Relaxed crystal structures

KGdS2 (R-3m), relaxed in r2SCAN+rVV10:
{"group": "R-3m", "cell": {"a": 4.07, "c": 21.799}, "sites": [["K", "3a", 0, 0, 0], ["Gd", "3b", 0, 0, 0.5], ["S", "6c", 0, 0, 0.2353]]}

CsGdSe4 (P4/nbm), relaxed in r2SCAN+rVV10:
{"group": "P4/nbm", "origin": 2, "cell": {"a": 6.299, "c": 8.935}, "sites": [["Cs", "2a", 0.25, 0.25, 0], ["Gd", "2b", 0.25, 0.25, 0.5], ["Se", "8m", 0.1153, 0.8847, 0.3073]]}

RbGdS4 (P4/nbm), relaxed in r2SCAN+rVV10:
{"group": "P4/nbm", "origin": 2, "cell": {"a": 5.963, "c": 8.191}, "sites": [["Rb", "2a", 0.25, 0.25, 0], ["Gd", "2b", 0.25, 0.25, 0.5], ["S", "8m", 0.1253, 0.8747, 0.3]]}

TbS2 (P21/c), relaxed in r2SCAN+rVV10:
{"group": "P2_1/c", "cell": {"a": 7.884, "b": 3.9, "c": 7.822, "beta": 90.05}, "sites": [["Tb", "4e", 0.2251, 0.2134, 0.371], ["S", "4e", 0.1316, 0.7394, 0.1253], ["S", "4e", 0.4971, 0.6626, 0.3892]]}

Gd4O4Se3 (Amm2), relaxed in r2SCAN+rVV10:
{"group": "Amm2", "cell": {"a": 8.319, "b": 3.887, "c": 12.521}, "sites": [["Gd", "2a", 0, 0, 0], ["Gd", "2b", 0.5, 0, 0.0178], ["Gd", "4c", 0.2369, 0, 0.6814], ["O", "2a", 0, 0, 0.5873], ["O", "2b", 0.5, 0, 0.6164], ["O", "4c", 0.2443, 0, 0.0856], ["Se", "2a", 0, 0, 0.3108], ["Se", "4c", 0.3517, 0, 0.355]]}
